Relaxed structures from a DFT study of Ge at the Σ17 (530)[001] symmetric tilt grain boundary in bcc Mo

They can include metastable forms and reference structures, such as a clean host or a free molecule. Learned potentials proposed many of the starting structures, and made any amorphous part.

A periodic cell (1 Ge and 143 Mo atoms), relaxed in r2SCAN with the first 24 atoms held:
144
Lattice="9.4523 0 0 4.7262 9.186 0 0 0 26.3686" pbc="T T T"
Mo 3.284 4.9 0.523
Mo 6.435 4.9 0.523
Mo 9.585 4.9 0.523
Mo 4.811 7.105 0.649
Mo 7.962 7.105 0.649
Mo 11.112 7.105 0.649
Mo 2.116 0.154 1.606
Mo 5.267 0.154 1.606
Mo 8.418 0.154 1.606
Mo 3.649 2.293 1.946
Mo 6.8 2.293 1.946
Mo 9.951 2.293 1.946
Mo 6.012 6.886 24.422
Mo 9.163 6.886 24.422
Mo 12.314 6.886 24.422
Mo 4.479 4.747 24.763
Mo 7.63 4.747 24.763
Mo 10.781 4.747 24.763
Mo 2.448 2.512 25.72
Mo 5.598 2.512 25.72
Mo 8.749 2.512 25.72
Mo 0.921 0.307 25.845
Mo 4.072 0.307 25.845
Mo 7.223 0.307 25.845
Mo 5.051 4.439 2.583
Mo 8.202 4.436 2.583
Mo 11.352 4.438 2.583
Mo 3.485 6.631 3.044
Mo 6.638 6.632 3.045
Mo 9.787 6.632 3.041
Mo 5.149 8.746 3.64
Mo 8.3 8.749 3.645
Mo 11.45 8.748 3.645
Mo 1.995 1.762 4.18
Mo 5.145 1.762 4.179
Mo 8.297 1.762 4.179
Mo 3.545 3.904 4.703
Mo 6.695 3.904 4.703
Mo 9.846 3.909 4.703
Mo 5.117 6.064 5.239
Mo 8.268 6.065 5.236
Mo 11.418 6.064 5.24
Mo 6.704 8.218 5.796
Mo 9.855 8.215 5.793
Mo 13.004 8.214 5.793
Mo 3.555 1.193 6.321
Mo 6.706 1.194 6.319
Mo 9.855 1.194 6.31
Mo 5.119 3.349 6.877
Mo 1.97 3.351 6.879
Mo 8.272 3.356 6.874
Mo 3.548 5.513 7.401
Mo 6.7 5.512 7.399
Mo 9.851 5.521 7.41
Mo 8.287 7.658 7.944
Mo 11.441 7.664 7.949
Mo 5.136 7.662 7.951
Mo 1.986 0.641 8.496
Mo 5.139 0.634 8.491
Mo 8.297 0.645 8.472
Mo 3.528 2.778 9.024
Mo 6.672 2.78 9.023
Mo 9.83 2.781 9.017
Mo 5.094 4.976 9.547
Mo 8.246 4.983 9.541
Mo 11.398 4.985 9.544
Mo 13.074 7.104 10.142
Mo 6.762 7.093 10.153
Mo 9.925 7.115 10.188
Mo 0.482 0.1 10.594
Mo 3.631 0.08 10.568
Mo 6.804 0.105 10.582
Mo 8.162 2.261 11.249
Mo 4.993 2.223 11.299
Mo 1.841 2.26 11.271
Mo 3.393 4.393 11.576
Mo 6.529 4.401 11.574
Mo 9.68 4.402 11.583
Mo 5.461 6.648 12.584
Mo 8.587 6.633 12.585
Mo 11.797 6.599 12.593
Ge 10.225 8.786 12.646
Mo 6.981 8.889 12.644
Mo 13.307 8.868 12.664
Mo 4.557 4.287 13.724
Mo 7.708 4.281 13.71
Mo 10.862 4.281 13.713
Mo 6.132 2.092 13.896
Mo 9.301 2.109 13.888
Mo 2.951 2.119 13.955
Mo 8.912 9.083 14.731
Mo 5.763 9.069 14.767
Mo 12.073 9.056 14.791
Mo 4.246 6.911 15.135
Mo 7.389 6.937 15.124
Mo 10.537 6.919 15.119
Mo 2.806 4.782 15.77
Mo 5.96 4.776 15.76
Mo 9.104 4.777 15.763
Mo 4.377 2.578 16.242
Mo 7.519 2.574 16.229
Mo 10.67 2.573 16.243
Mo 2.724 0.448 16.82
Mo 5.866 0.441 16.812
Mo 9.026 0.446 16.817
Mo 9.026 7.449 17.346
Mo 5.882 7.442 17.352
Mo 12.183 7.44 17.362
Mo 4.331 5.292 17.885
Mo 7.482 5.295 17.878
Mo 10.631 5.299 17.877
Mo 2.757 3.13 18.42
Mo 5.909 3.124 18.418
Mo 9.058 3.126 18.417
Mo 1.175 0.972 18.977
Mo 4.324 0.971 18.969
Mo 7.473 0.972 18.97
Mo 4.323 7.994 19.496
Mo 7.476 7.992 19.494
Mo 10.623 7.992 19.496
Mo 9.059 5.831 20.048
Mo 5.908 5.829 20.052
Mo 12.209 5.83 20.054
Mo 4.332 3.661 20.579
Mo 7.483 3.663 20.577
Mo 10.634 3.664 20.578
Mo 2.745 1.505 21.131
Mo 5.898 1.505 21.132
Mo 9.047 1.505 21.133
Mo 5.899 8.527 21.67
Mo 9.05 8.527 21.668
Mo 12.2 8.529 21.668
Mo 4.355 6.379 22.192
Mo 7.507 6.38 22.192
Mo 10.657 6.38 22.193
Mo 2.785 4.177 22.721
Mo 5.936 4.177 22.721
Mo 9.086 4.178 22.72
Mo 1.118 2.054 23.328
Mo 4.27 2.054 23.328
Mo 7.422 2.054 23.329
Mo 7.413 9.044 23.784
Mo 10.563 9.044 23.787
Mo 13.715 9.044 23.786

A periodic cell (1 Ge and 143 Mo atoms), relaxed in r2SCAN with the first 24 atoms held:
144
Lattice="9.4523 0 0 4.7262 9.186 0 0 0 26.3686" pbc="T T T"
Mo 3.284 4.9 0.523
Mo 6.435 4.9 0.523
Mo 9.585 4.9 0.523
Mo 4.811 7.105 0.649
Mo 7.962 7.105 0.649
Mo 11.112 7.105 0.649
Mo 2.116 0.154 1.606
Mo 5.267 0.154 1.606
Mo 8.418 0.154 1.606
Mo 3.649 2.293 1.946
Mo 6.8 2.293 1.946
Mo 9.951 2.293 1.946
Mo 6.012 6.886 24.422
Mo 9.163 6.886 24.422
Mo 12.314 6.886 24.422
Mo 4.479 4.747 24.763
Mo 7.63 4.747 24.763
Mo 10.781 4.747 24.763
Mo 2.448 2.512 25.72
Mo 5.598 2.512 25.72
Mo 8.749 2.512 25.72
Mo 0.921 0.307 25.845
Mo 4.072 0.307 25.845
Mo 7.223 0.307 25.845
Mo 5.048 4.439 2.576
Mo 8.2 4.442 2.584
Mo 11.35 4.444 2.584
Mo 3.484 6.637 3.044
Mo 6.632 6.636 3.043
Mo 9.785 6.637 3.045
Mo 5.146 8.76 3.647
Mo 8.297 8.755 3.646
Mo 11.449 8.755 3.646
Mo 1.989 1.769 4.179
Mo 5.141 1.768 4.18
Mo 8.293 1.769 4.181
Mo 3.54 3.913 4.705
Mo 6.693 3.913 4.705
Mo 9.843 3.909 4.7
Mo 5.114 6.076 5.228
Mo 8.264 6.075 5.237
Mo 11.415 6.075 5.241
Mo 6.7 8.227 5.795
Mo 9.849 8.225 5.796
Mo 13.001 8.226 5.796
Mo 3.552 1.203 6.318
Mo 6.702 1.204 6.321
Mo 9.852 1.214 6.337
Mo 1.963 3.36 6.871
Mo 5.115 3.362 6.872
Mo 8.264 3.363 6.873
Mo 3.547 5.526 7.397
Mo 6.686 5.53 7.391
Mo 9.844 5.522 7.389
Mo 5.132 7.681 7.95
Mo 8.285 7.68 7.953
Mo 11.435 7.687 7.956
Mo 5.132 0.649 8.498
Mo 1.98 0.654 8.493
Mo 8.279 0.658 8.49
Mo 3.53 2.791 9.015
Mo 6.67 2.797 9.015
Mo 9.822 2.827 9.064
Mo 5.097 4.999 9.535
Mo 8.227 5.001 9.518
Mo 11.42 4.999 9.503
Mo 6.763 7.115 10.157
Mo 9.925 7.089 10.157
Mo 13.071 7.126 10.151
Mo 0.481 0.12 10.608
Mo 3.634 0.106 10.6
Mo 6.779 0.133 10.609
Mo 1.855 2.273 11.263
Mo 4.996 2.276 11.261
Mo 8.161 2.263 11.254
Ge 9.705 4.461 11.502
Mo 3.393 4.434 11.576
Mo 6.524 4.413 11.579
Mo 5.47 6.681 12.559
Mo 11.797 6.678 12.577
Mo 8.659 6.629 12.674
Mo 10.114 8.834 12.662
Mo 6.979 8.87 12.664
Mo 13.284 8.856 12.665
Mo 4.574 4.294 13.702
Mo 7.73 4.262 13.696
Mo 10.844 4.258 13.691
Mo 3.017 2.106 13.846
Mo 6.173 2.08 13.838
Mo 9.31 2.053 13.919
Mo 5.776 9.039 14.792
Mo 12.066 9.045 14.786
Mo 8.914 9.062 14.79
Mo 4.239 6.895 15.14
Mo 7.396 6.904 15.122
Mo 10.538 6.897 15.125
Mo 2.812 4.747 15.734
Mo 5.972 4.746 15.75
Mo 9.122 4.75 15.743
Mo 4.382 2.563 16.222
Mo 7.531 2.555 16.234
Mo 10.687 2.562 16.231
Mo 2.73 0.432 16.831
Mo 5.877 0.43 16.824
Mo 9.028 0.434 16.829
Mo 5.883 7.416 17.356
Mo 9.034 7.418 17.356
Mo 12.186 7.417 17.357
Mo 4.332 5.277 17.883
Mo 7.487 5.274 17.875
Mo 10.636 5.275 17.872
Mo 2.76 3.116 18.415
Mo 5.912 3.112 18.415
Mo 9.062 3.114 18.414
Mo 1.175 0.955 18.973
Mo 4.327 0.956 18.974
Mo 7.477 0.956 18.974
Mo 4.327 7.978 19.498
Mo 7.477 7.976 19.499
Mo 10.629 7.976 19.498
Mo 5.909 5.814 20.048
Mo 9.06 5.816 20.052
Mo 12.212 5.815 20.051
Mo 4.334 3.649 20.578
Mo 7.484 3.651 20.577
Mo 10.635 3.651 20.576
Mo 2.75 1.496 21.132
Mo 5.9 1.495 21.131
Mo 9.052 1.496 21.13
Mo 5.902 8.517 21.668
Mo 9.053 8.519 21.669
Mo 12.204 8.518 21.669
Mo 4.358 6.372 22.191
Mo 7.509 6.372 22.194
Mo 10.659 6.372 22.193
Mo 2.786 4.172 22.721
Mo 5.937 4.172 22.72
Mo 9.087 4.171 22.722
Mo 1.12 2.05 23.328
Mo 4.271 2.05 23.329
Mo 7.422 2.05 23.329
Mo 7.415 9.04 23.786
Mo 10.566 9.04 23.786
Mo 13.716 9.04 23.785

A periodic cell (1 Ge and 143 Mo atoms), relaxed in r2SCAN with the first 24 atoms held:
144
Lattice="9.4523 0 0 4.7262 9.186 0 0 0 26.3686" pbc="T T T"
Mo 3.284 4.9 0.523
Mo 6.435 4.9 0.523
Mo 9.585 4.9 0.523
Mo 4.811 7.105 0.649
Mo 7.962 7.105 0.649
Mo 11.112 7.105 0.649
Mo 2.116 0.154 1.606
Mo 5.267 0.154 1.606
Mo 8.418 0.154 1.606
Mo 3.649 2.293 1.946
Mo 6.8 2.293 1.946
Mo 9.951 2.293 1.946
Mo 6.012 6.886 24.422
Mo 9.163 6.886 24.422
Mo 12.314 6.886 24.422
Mo 4.479 4.747 24.763
Mo 7.63 4.747 24.763
Mo 10.781 4.747 24.763
Mo 2.448 2.512 25.72
Mo 5.598 2.512 25.72
Mo 8.749 2.512 25.72
Mo 0.921 0.307 25.845
Mo 4.072 0.307 25.845
Mo 7.223 0.307 25.845
Mo 5.042 4.451 2.58
Mo 8.193 4.452 2.579
Mo 11.344 4.453 2.581
Mo 3.475 6.647 3.038
Mo 6.624 6.647 3.039
Mo 9.776 6.647 3.041
Mo 5.139 8.77 3.647
Mo 8.29 8.769 3.647
Mo 11.441 8.768 3.647
Mo 1.982 1.786 4.174
Mo 5.133 1.785 4.173
Mo 8.283 1.788 4.173
Mo 3.53 3.932 4.699
Mo 6.681 3.931 4.697
Mo 9.832 3.932 4.699
Mo 5.1 6.097 5.233
Mo 8.253 6.094 5.23
Mo 11.403 6.097 5.236
Mo 6.687 8.251 5.787
Mo 9.837 8.252 5.79
Mo 12.987 8.253 5.785
Mo 3.536 1.234 6.314
Mo 6.688 1.231 6.315
Mo 9.836 1.233 6.319
Mo 1.947 3.397 6.871
Mo 5.098 3.39 6.866
Mo 8.251 3.396 6.87
Mo 3.519 5.555 7.394
Mo 6.668 5.554 7.381
Mo 9.826 5.56 7.389
Mo 5.106 7.718 7.946
Mo 8.259 7.714 7.935
Mo 11.412 7.718 7.949
Mo 1.951 0.703 8.479
Mo 5.108 0.696 8.486
Mo 8.255 0.695 8.485
Mo 3.505 2.836 9.025
Mo 6.654 2.837 9.009
Mo 9.808 2.854 9.022
Mo 5.064 5.027 9.532
Mo 8.212 5.035 9.521
Mo 11.375 5.04 9.554
Mo 6.703 7.169 10.092
Mo 9.876 7.16 10.132
Mo 13.023 7.162 10.13
Mo 0.436 0.191 10.594
Mo 3.592 0.164 10.576
Mo 6.736 0.185 10.621
Mo 1.862 2.324 11.241
Mo 8.174 2.33 11.233
Mo 5.016 2.323 11.255
Mo 3.396 4.474 11.606
Mo 6.518 4.453 11.584
Mo 9.668 4.526 11.612
Mo 5.333 6.712 12.421
Ge 8.323 6.681 12.417
Mo 11.63 6.707 12.474
Mo 6.909 8.919 12.642
Mo 13.221 8.873 12.644
Mo 10.058 8.867 12.663
Mo 10.967 4.244 13.708
Mo 4.656 4.261 13.716
Mo 7.865 4.334 13.693
Mo 3.08 2.079 13.838
Mo 6.253 2.071 13.788
Mo 9.384 2.072 13.81
Mo 5.767 8.998 14.786
Mo 8.92 9.026 14.824
Mo 12.069 9.013 14.793
Mo 7.414 6.835 15.136
Mo 4.244 6.857 15.102
Mo 10.572 6.855 15.149
Mo 2.865 4.7 15.78
Mo 6.023 4.701 15.779
Mo 9.18 4.695 15.8
Mo 4.42 2.517 16.226
Mo 7.575 2.523 16.211
Mo 10.722 2.508 16.234
Mo 2.737 0.397 16.835
Mo 5.893 0.403 16.834
Mo 9.044 0.395 16.824
Mo 5.902 7.383 17.35
Mo 12.2 7.382 17.347
Mo 9.05 7.378 17.359
Mo 4.363 5.24 17.882
Mo 7.512 5.24 17.888
Mo 10.669 5.236 17.898
Mo 2.788 3.075 18.428
Mo 5.94 3.077 18.427
Mo 9.088 3.072 18.428
Mo 1.195 0.921 18.976
Mo 4.348 0.925 18.975
Mo 7.499 0.922 18.971
Mo 4.345 7.948 19.498
Mo 7.498 7.947 19.498
Mo 10.648 7.949 19.498
Mo 5.927 5.792 20.054
Mo 9.079 5.79 20.058
Mo 12.23 5.792 20.058
Mo 4.349 3.626 20.58
Mo 7.498 3.626 20.58
Mo 10.649 3.625 20.584
Mo 2.762 1.474 21.135
Mo 5.913 1.475 21.135
Mo 9.064 1.474 21.135
Mo 5.912 8.5 21.671
Mo 9.064 8.5 21.67
Mo 12.215 8.5 21.668
Mo 4.366 6.356 22.193
Mo 7.516 6.356 22.193
Mo 10.667 6.356 22.194
Mo 2.794 4.156 22.727
Mo 5.944 4.157 22.726
Mo 9.095 4.157 22.727
Mo 1.129 2.038 23.331
Mo 4.28 2.039 23.331
Mo 7.43 2.038 23.33
Mo 7.421 9.03 23.786
Mo 10.571 9.029 23.788
Mo 13.722 9.029 23.787

A periodic cell (1 Ge and 143 Mo atoms), relaxed in r2SCAN with the first 24 atoms held:
144
Lattice="9.4523 0 0 4.7262 9.186 0 0 0 26.3686" pbc="T T T"
Mo 3.284 4.9 0.523
Mo 6.435 4.9 0.523
Mo 9.585 4.9 0.523
Mo 4.811 7.105 0.649
Mo 7.962 7.105 0.649
Mo 11.112 7.105 0.649
Mo 2.116 0.154 1.606
Mo 5.267 0.154 1.606
Mo 8.418 0.154 1.606
Mo 3.649 2.293 1.946
Mo 6.8 2.293 1.946
Mo 9.951 2.293 1.946
Mo 6.012 6.886 24.422
Mo 9.163 6.886 24.422
Mo 12.314 6.886 24.422
Mo 4.479 4.747 24.763
Mo 7.63 4.747 24.763
Mo 10.781 4.747 24.763
Mo 2.448 2.512 25.72
Mo 5.598 2.512 25.72
Mo 8.749 2.512 25.72
Mo 0.921 0.307 25.845
Mo 4.072 0.307 25.845
Mo 7.223 0.307 25.845
Mo 5.051 4.437 2.581
Mo 8.201 4.436 2.583
Mo 11.353 4.438 2.583
Mo 3.489 6.633 3.041
Mo 6.64 6.634 3.038
Mo 9.79 6.63 3.038
Mo 5.149 8.749 3.644
Mo 8.3 8.747 3.642
Mo 11.451 8.747 3.643
Mo 1.994 1.761 4.176
Mo 5.147 1.764 4.179
Mo 8.297 1.763 4.184
Mo 3.545 3.905 4.701
Mo 6.697 3.906 4.696
Mo 9.848 3.906 4.703
Mo 5.118 6.061 5.235
Mo 8.267 6.06 5.235
Mo 11.419 6.065 5.235
Mo 6.703 8.219 5.793
Mo 9.856 8.212 5.785
Mo 13.007 8.215 5.79
Mo 3.559 1.192 6.306
Mo 6.708 1.194 6.318
Mo 9.856 1.197 6.316
Mo 1.971 3.353 6.868
Mo 5.122 3.352 6.876
Mo 8.272 3.353 6.878
Mo 3.547 5.516 7.396
Mo 6.698 5.509 7.395
Mo 9.846 5.514 7.398
Mo 5.136 7.663 7.94
Mo 8.287 7.654 7.932
Mo 11.44 7.656 7.952
Mo 5.15 0.638 8.467
Mo 8.29 0.641 8.486
Mo 1.997 0.655 8.472
Mo 3.54 2.785 9.009
Mo 6.682 2.779 9.027
Mo 9.832 2.782 9.038
Mo 5.087 4.991 9.542
Mo 8.24 4.989 9.549
Mo 11.386 4.976 9.525
Mo 6.758 7.098 10.133
Mo 9.913 7.114 10.14
Mo 13.062 7.094 10.148
Mo 3.664 0.064 10.546
Mo 0.491 0.097 10.566
Mo 6.79 0.103 10.587
Mo 4.987 2.26 11.263
Mo 8.167 2.264 11.276
Ge 1.884 2.211 11.376
Mo 3.371 4.397 11.574
Mo 6.527 4.403 11.572
Mo 9.676 4.431 11.585
Mo 8.578 6.67 12.547
Mo 5.464 6.662 12.6
Mo 11.746 6.677 12.552
Mo 6.971 8.928 12.63
Mo 13.3 8.855 12.648
Mo 10.155 8.853 12.652
Mo 4.552 4.298 13.695
Mo 7.701 4.303 13.711
Mo 10.861 4.294 13.724
Mo 6.125 2.115 13.899
Mo 2.948 2.093 14.016
Mo 9.23 2.112 13.983
Mo 5.755 9.075 14.772
Mo 8.901 9.068 14.765
Mo 12.058 9.068 14.766
Mo 4.221 6.918 15.126
Mo 7.368 6.926 15.115
Mo 10.527 6.912 15.123
Mo 2.805 4.783 15.773
Mo 5.95 4.775 15.761
Mo 9.105 4.781 15.772
Mo 4.375 2.584 16.244
Mo 7.522 2.58 16.236
Mo 10.673 2.579 16.257
Mo 2.722 0.444 16.829
Mo 5.87 0.446 16.82
Mo 9.02 0.444 16.826
Mo 5.875 7.442 17.353
Mo 9.022 7.443 17.354
Mo 12.174 7.443 17.357
Mo 4.328 5.293 17.885
Mo 7.477 5.292 17.882
Mo 10.627 5.293 17.888
Mo 2.753 3.126 18.424
Mo 5.907 3.126 18.427
Mo 9.054 3.125 18.425
Mo 1.169 0.969 18.979
Mo 4.321 0.969 18.974
Mo 7.47 0.968 18.978
Mo 4.321 7.99 19.5
Mo 7.472 7.989 19.501
Mo 10.622 7.99 19.497
Mo 5.905 5.831 20.054
Mo 9.055 5.83 20.054
Mo 12.207 5.83 20.055
Mo 4.33 3.66 20.582
Mo 7.48 3.662 20.579
Mo 10.63 3.662 20.584
Mo 2.746 1.504 21.135
Mo 5.896 1.503 21.137
Mo 9.047 1.504 21.136
Mo 5.898 8.527 21.672
Mo 9.048 8.527 21.671
Mo 12.199 8.527 21.672
Mo 4.354 6.379 22.194
Mo 7.504 6.378 22.194
Mo 10.655 6.38 22.195
Mo 2.783 4.178 22.722
Mo 5.934 4.177 22.722
Mo 9.085 4.178 22.723
Mo 1.116 2.054 23.331
Mo 4.266 2.054 23.331
Mo 7.417 2.054 23.33
Mo 7.412 9.043 23.788
Mo 10.563 9.044 23.788
Mo 13.713 9.043 23.787

A periodic cell (1 Ge and 144 Mo atoms), relaxed in r2SCAN with the first 24 atoms held:
145
Lattice="9.4523 0 0 4.7262 9.186 0 0 0 26.3686" pbc="T T T"
Mo 3.284 4.9 0.523
Mo 6.435 4.9 0.523
Mo 9.585 4.9 0.523
Mo 4.811 7.105 0.649
Mo 7.962 7.105 0.649
Mo 11.112 7.105 0.649
Mo 2.116 0.154 1.606
Mo 5.267 0.154 1.606
Mo 8.418 0.154 1.606
Mo 3.649 2.293 1.946
Mo 6.8 2.293 1.946
Mo 9.951 2.293 1.946
Mo 6.012 6.886 24.422
Mo 9.163 6.886 24.422
Mo 12.314 6.886 24.422
Mo 4.479 4.747 24.763
Mo 7.63 4.747 24.763
Mo 10.781 4.747 24.763
Mo 2.448 2.512 25.72
Mo 5.598 2.512 25.72
Mo 8.749 2.512 25.72
Mo 0.921 0.307 25.845
Mo 4.072 0.307 25.845
Mo 7.223 0.307 25.845
Mo 5.061 4.442 2.568
Mo 8.212 4.441 2.567
Mo 11.362 4.441 2.567
Mo 3.501 6.639 3.023
Mo 6.652 6.636 3.022
Mo 9.803 6.639 3.024
Mo 5.17 8.757 3.627
Mo 8.321 8.755 3.625
Mo 11.472 8.758 3.629
Mo 2.025 1.776 4.154
Mo 5.178 1.774 4.153
Mo 8.326 1.775 4.156
Mo 3.577 3.923 4.678
Mo 6.728 3.92 4.68
Mo 9.877 3.922 4.675
Mo 5.153 6.083 5.207
Mo 8.303 6.081 5.208
Mo 11.455 6.085 5.207
Mo 6.742 8.228 5.751
Mo 9.895 8.235 5.762
Mo 13.044 8.237 5.764
Mo 3.602 1.208 6.273
Mo 6.753 1.213 6.287
Mo 9.899 1.213 6.282
Mo 2.025 3.387 6.823
Mo 5.183 3.382 6.828
Mo 8.322 3.378 6.837
Mo 6.753 5.54 7.362
Mo 9.903 5.545 7.361
Mo 3.603 5.55 7.358
Mo 5.193 7.694 7.912
Mo 8.347 7.692 7.911
Mo 11.501 7.7 7.918
Mo 2.055 0.651 8.399
Mo 5.209 0.666 8.448
Mo 8.35 0.667 8.452
Mo 3.642 2.83 8.913
Mo 9.899 2.822 8.938
Mo 6.765 2.812 8.985
Mo 5.176 5.023 9.507
Mo 8.317 5.02 9.507
Mo 11.475 5.04 9.488
Mo 6.823 7.13 10.089
Mo 9.983 7.135 10.108
Mo 13.124 7.145 10.12
Mo 0.555 0.121 10.545
Mo 3.717 0.117 10.551
Mo 6.846 0.132 10.595
Mo 2.134 2.324 10.911
Mo 5.124 2.289 11.205
Mo 8.275 2.291 11.187
Mo 3.498 4.465 11.531
Mo 9.771 4.462 11.528
Mo 6.621 4.423 11.573
Mo 8.61 6.651 12.429
Mo 5.445 6.664 12.46
Mo 11.767 6.637 12.572
Mo 7.07 8.771 12.644
Mo 10.149 8.874 12.662
Mo 13.305 8.852 12.664
Ge 0.875 1.651 12.83
Mo 3.325 2.111 13.744
Mo 10.817 4.18 13.713
Mo 4.564 4.39 13.71
Mo 6.06 2.067 13.835
Mo 7.71 4.434 13.775
Mo 8.691 2.125 14.462
Mo 5.678 9.037 14.804
Mo 8.871 8.983 14.791
Mo 11.961 8.987 14.793
Mo 10.473 6.839 15.13
Mo 4.173 6.919 15.16
Mo 7.315 6.892 15.174
Mo 2.739 4.727 15.753
Mo 5.889 4.762 15.83
Mo 9.046 4.753 15.866
Mo 4.296 2.547 16.243
Mo 10.59 2.55 16.312
Mo 7.34 2.572 16.436
Mo 2.651 0.419 16.834
Mo 5.793 0.396 16.868
Mo 8.939 0.396 16.911
Mo 5.815 7.427 17.391
Mo 8.965 7.413 17.39
Mo 12.117 7.404 17.381
Mo 4.264 5.275 17.911
Mo 7.418 5.284 17.948
Mo 10.585 5.268 17.923
Mo 2.703 3.101 18.451
Mo 5.834 3.109 18.492
Mo 9.006 3.104 18.488
Mo 1.122 0.945 19.004
Mo 4.263 0.944 19.003
Mo 7.415 0.932 19.034
Mo 4.275 7.964 19.542
Mo 7.423 7.978 19.528
Mo 10.574 7.966 19.53
Mo 5.861 5.818 20.084
Mo 9.016 5.814 20.084
Mo 12.166 5.812 20.078
Mo 4.286 3.643 20.602
Mo 7.438 3.645 20.621
Mo 10.597 3.643 20.609
Mo 2.71 1.488 21.16
Mo 5.855 1.485 21.171
Mo 9.012 1.488 21.164
Mo 5.87 8.515 21.693
Mo 9.019 8.515 21.691
Mo 12.169 8.512 21.698
Mo 4.329 6.366 22.21
Mo 7.482 6.371 22.211
Mo 10.631 6.367 22.21
Mo 2.764 4.166 22.738
Mo 5.918 4.166 22.738
Mo 9.07 4.165 22.74
Mo 1.102 2.047 23.348
Mo 4.249 2.047 23.343
Mo 7.403 2.046 23.351
Mo 7.4 9.035 23.802
Mo 10.549 9.033 23.804
Mo 13.702 9.034 23.801

A periodic cell (1 Ge and 143 Mo atoms), relaxed in r2SCAN with the first 24 atoms held:
144
Lattice="9.4523 0 0 4.7262 9.186 0 0 0 26.3686" pbc="T T T"
Mo 3.284 4.9 0.523
Mo 6.435 4.9 0.523
Mo 9.585 4.9 0.523
Mo 4.811 7.105 0.649
Mo 7.962 7.105 0.649
Mo 11.112 7.105 0.649
Mo 2.116 0.154 1.606
Mo 5.267 0.154 1.606
Mo 8.418 0.154 1.606
Mo 3.649 2.293 1.946
Mo 6.8 2.293 1.946
Mo 9.951 2.293 1.946
Mo 6.012 6.886 24.422
Mo 9.163 6.886 24.422
Mo 12.314 6.886 24.422
Mo 4.479 4.747 24.763
Mo 7.63 4.747 24.763
Mo 10.781 4.747 24.763
Mo 2.448 2.512 25.72
Mo 5.598 2.512 25.72
Mo 8.749 2.512 25.72
Mo 0.921 0.307 25.845
Mo 4.072 0.307 25.845
Mo 7.223 0.307 25.845
Mo 5.049 4.439 2.583
Mo 8.201 4.439 2.581
Mo 11.351 4.439 2.584
Mo 3.486 6.635 3.048
Mo 6.636 6.636 3.047
Mo 9.787 6.633 3.039
Mo 5.146 8.75 3.639
Mo 11.448 8.75 3.647
Mo 8.298 8.751 3.647
Mo 1.991 1.759 4.181
Mo 5.142 1.764 4.179
Mo 8.292 1.76 4.178
Mo 3.542 3.905 4.7
Mo 6.692 3.903 4.698
Mo 9.844 3.912 4.71
Mo 5.112 6.068 5.241
Mo 8.26 6.069 5.229
Mo 11.415 6.07 5.233
Mo 6.701 8.216 5.799
Mo 9.85 8.216 5.785
Mo 13 8.219 5.799
Mo 3.553 1.2 6.317
Mo 6.708 1.197 6.318
Mo 9.855 1.191 6.318
Mo 5.116 3.345 6.879
Mo 8.267 3.35 6.862
Mo 1.968 3.354 6.867
Mo 3.545 5.511 7.393
Mo 6.688 5.512 7.386
Mo 9.841 5.534 7.399
Mo 8.277 7.671 7.946
Mo 5.132 7.669 7.953
Mo 11.443 7.671 7.951
Mo 5.135 0.628 8.481
Mo 1.977 0.652 8.488
Mo 8.283 0.655 8.488
Mo 3.526 2.782 9.02
Mo 6.675 2.795 9.016
Mo 9.828 2.786 9.009
Mo 5.086 4.993 9.536
Mo 8.221 4.965 9.505
Mo 11.396 4.979 9.509
Mo 6.767 7.101 10.15
Mo 13.058 7.11 10.152
Ge 9.919 7.073 10.278
Mo 0.486 0.118 10.596
Mo 3.643 0.087 10.592
Mo 6.798 0.131 10.592
Mo 5.002 2.271 11.243
Mo 1.847 2.275 11.259
Mo 8.164 2.274 11.268
Mo 9.71 4.466 11.544
Mo 3.395 4.411 11.571
Mo 6.532 4.412 11.573
Mo 5.467 6.673 12.565
Mo 10.124 8.821 12.625
Mo 6.982 8.877 12.64
Mo 11.804 6.647 12.652
Mo 13.29 8.865 12.656
Mo 8.646 6.603 12.79
Mo 4.577 4.29 13.706
Mo 7.718 4.277 13.708
Mo 10.863 4.286 13.702
Mo 9.339 2.104 13.841
Mo 3.02 2.104 13.887
Mo 6.16 2.08 13.882
Mo 5.778 9.061 14.775
Mo 8.936 9.089 14.774
Mo 12.072 9.066 14.783
Mo 4.237 6.919 15.128
Mo 7.382 6.927 15.141
Mo 10.541 6.921 15.149
Mo 2.815 4.775 15.749
Mo 5.966 4.769 15.765
Mo 9.115 4.77 15.755
Mo 4.383 2.578 16.238
Mo 7.534 2.569 16.23
Mo 10.681 2.575 16.227
Mo 2.733 0.446 16.822
Mo 5.88 0.446 16.829
Mo 9.031 0.446 16.823
Mo 5.881 7.437 17.364
Mo 9.034 7.441 17.357
Mo 12.187 7.437 17.361
Mo 4.332 5.289 17.882
Mo 7.485 5.288 17.881
Mo 10.636 5.288 17.881
Mo 2.76 3.126 18.415
Mo 5.911 3.124 18.42
Mo 9.062 3.125 18.418
Mo 1.177 0.971 18.974
Mo 4.328 0.969 18.975
Mo 7.48 0.969 18.974
Mo 4.328 7.988 19.498
Mo 7.477 7.988 19.5
Mo 10.63 7.988 19.501
Mo 5.91 5.825 20.056
Mo 9.062 5.827 20.052
Mo 12.211 5.825 20.053
Mo 4.333 3.66 20.58
Mo 7.485 3.66 20.579
Mo 10.635 3.66 20.578
Mo 2.749 1.504 21.132
Mo 5.9 1.504 21.134
Mo 9.051 1.503 21.132
Mo 5.902 8.527 21.67
Mo 9.053 8.526 21.67
Mo 12.203 8.527 21.67
Mo 4.358 6.379 22.194
Mo 7.509 6.378 22.195
Mo 10.659 6.378 22.195
Mo 2.787 4.176 22.722
Mo 5.937 4.176 22.723
Mo 9.088 4.176 22.721
Mo 1.122 2.054 23.329
Mo 4.273 2.054 23.329
Mo 7.423 2.054 23.33
Mo 7.414 9.043 23.786
Mo 10.564 9.043 23.787
Mo 13.715 9.044 23.786
